Relaxed structures from a DFT study of the aqueous cleavage of the Si-O bond of Si(CH3)3-OSi(OH)3 (a cluster model of a silylated oxide or low-k film) by water (helped by H3PO4); 3 further explicit waters

They can include metastable forms and fragments. Learned potentials proposed many of the starting structures.

The reactants' complex (3 C, 23 H, 12 O, 1 P and 2 Si atoms, singlet), relaxed in B3LYP-D4 in a continuum of water:
41
pbc="F F F"
C -1.298 2.883 -2.709
Si -0.215 2.286 -1.318
C -0.443 3.338 0.198
C 1.571 2.179 -1.832
O -0.712 0.717 -0.892
Si -0.757 -0.76 -1.595
O -0.953 -0.503 -3.199
O 0.634 -1.568 -1.296
O -2.021 -1.625 -1.055
O 0.492 -3.996 0.055
O -0.675 0.586 4.103
P -0.19 0.048 2.676
O -1.405 0.469 1.733
O 1.08 0.705 2.227
O -0.157 -1.459 2.829
O 1.8 -2.749 1.851
O -1.775 -2.973 1.264
O 2.472 -0.664 0.444
H -1.054 3.931 -2.949
H -1.157 2.281 -3.62
H -2.363 2.837 -2.426
H 0.182 2.988 1.033
H -0.157 4.378 -0.034
H -1.494 3.341 0.527
H 2.201 1.824 -1.001
H 1.698 1.486 -2.68
H 1.942 3.169 -2.145
H -0.981 -1.267 -3.795
H 1.342 -1.157 -0.733
H -1.962 -2.105 -0.187
H 0.537 -3.254 -0.591
H 2.255 -2.025 1.313
H 1.027 -2.241 2.322
H -1.158 0.595 0.78
H 3.339 -0.29 0.225
H -1.281 -2.413 1.916
H 1.323 -3.343 1.145
H -2.573 -3.286 1.715
H -0.399 -3.885 0.457
H 2.021 -0.034 1.076
H -0.737 1.554 4.168

The products' complex (3 C, 23 H, 12 O, 1 P and 2 Si atoms, singlet), relaxed in B3LYP-D4 in a continuum of water:
41
pbc="F F F"
C -1.246 -3.209 -1.708
Si -1.586 -2.071 -0.274
C -3.279 -1.304 -0.399
C -1.299 -2.893 1.369
O 3.074 1.348 0.252
Si 3.203 -0.166 -0.362
O 4.678 -0.739 0.049
O 2.936 -0.126 -1.984
O 2.17 -1.252 0.259
O 2.911 2.244 2.864
O -0.346 0.905 1.643
P -0.121 2.403 1.217
O -1.509 3.112 1.099
O 0.506 3.096 2.465
O 0.702 2.504 -0.033
O -0.438 -0.82 -0.313
O -2.811 2.296 -0.979
O -0.528 1.187 -2.073
H -0.23 -3.631 -1.646
H -1.965 -4.046 -1.719
H -1.337 -2.671 -2.667
H -4.063 -2.078 -0.337
H -3.446 -0.582 0.417
H -3.401 -0.775 -1.358
H -0.273 -3.289 1.438
H -1.45 -2.181 2.197
H -1.999 -3.733 1.51
H 5.457 -0.182 -0.098
H 3.294 0.613 -2.498
H 1.211 -1.149 0.035
H 2.937 1.516 3.505
H -0.392 0.231 0.889
H 0.046 1.745 -1.494
H -2.067 2.807 0.294
H 1.456 2.775 2.68
H -0.465 -0.195 -1.087
H 2.219 1.83 0.07
H -3.413 1.574 -0.74
H -2.098 1.869 -1.511
H -0.143 1.21 -2.961
H 3.106 1.829 1.99
